Ba3Cu2Cd2As4 (P-3m1)

Ba3Cu2Cd2As4 was built from Ba3Au2Zn2As4 (P-3m1; itself a constructed crystal) by replacing Zn by Cd, then replacing Au by Cu.

Structure relaxed by PBEsol in our DFT code. Relaxed separately: the hybrid HSE06 (our DFT code), the machine-learned potential MACE-MPA-0 and r2SCAN (our DFT code).

Computing times, on virtual CPUs of a shared AMD EPYC server
Method | k-points | One run
PBEsol (our DFT code) | 9×9×2 | 71 s on 1 CPU
r2SCAN (our DFT code) | 9×9×2 | 50 s on 1 CPU
MVS (VASP) | 9×9×2 | not given
HSE06 (our DFT code) | 9×9×2 | 54 s on 8 CPUs
MACE-MPA-0 | n/a | under 1 s on 1 CPU
One run is the wall time to compute the 11-atom cell from scratch, at fixed geometry with those k-points, plus any analysis of its bands, orbitals and charges, which differs between methods.

Property | PBEsol | HSE06 | MACE-MPA-0 | r2SCAN
Band gap (eV) | 0.13 | 0.88 | n/a | 0.42
Formation energy (eV/atom) | −0.703 | −0.853 | −0.696 | −0.856
Volume per atom (Å³) | 25.23 | 26.41 | 26.95 | 26.26
Bulk modulus (GPa) | 56 | 51 | 49 | 54
Harmonic-mean electron mass (m_e) | n/a | n/a | n/a | 0.530
Harmonic-mean hole mass (m_e) | n/a | 0.15 | n/a | 0.13
Shear modulus (GPa) | 33 | 34 | 27 | 33
Debye temperature from elasticity (K) | 258 | 261 | 236 | 260
Highest TO phonon at Γ (cm⁻¹) | 181 | 174 | 161 | 175

At 0 K, PBEsol finds no imaginary vibration at the zone centre.

The crystal is trigonal (P-3m1). Its primitive cell in POSCAR format:
Ba3Cu2Cd2As4
1.0
3.7964 2.1919 0
-3.7964 2.1919 0
0 0 16.6777
Cd As Ba Cu
2 4 3 2
Direct
0.3333 0.6667 0.5587
0.6667 0.3333 0.4413
0.3333 0.6667 0.3895
0.6667 0.3333 0.6105
0.3333 0.6667 0.8659
0.6667 0.3333 0.1341
0 0 0
0 0 0.2683
0 0 0.7317
0.3333 0.6667 0.1351
0.6667 0.3333 0.8649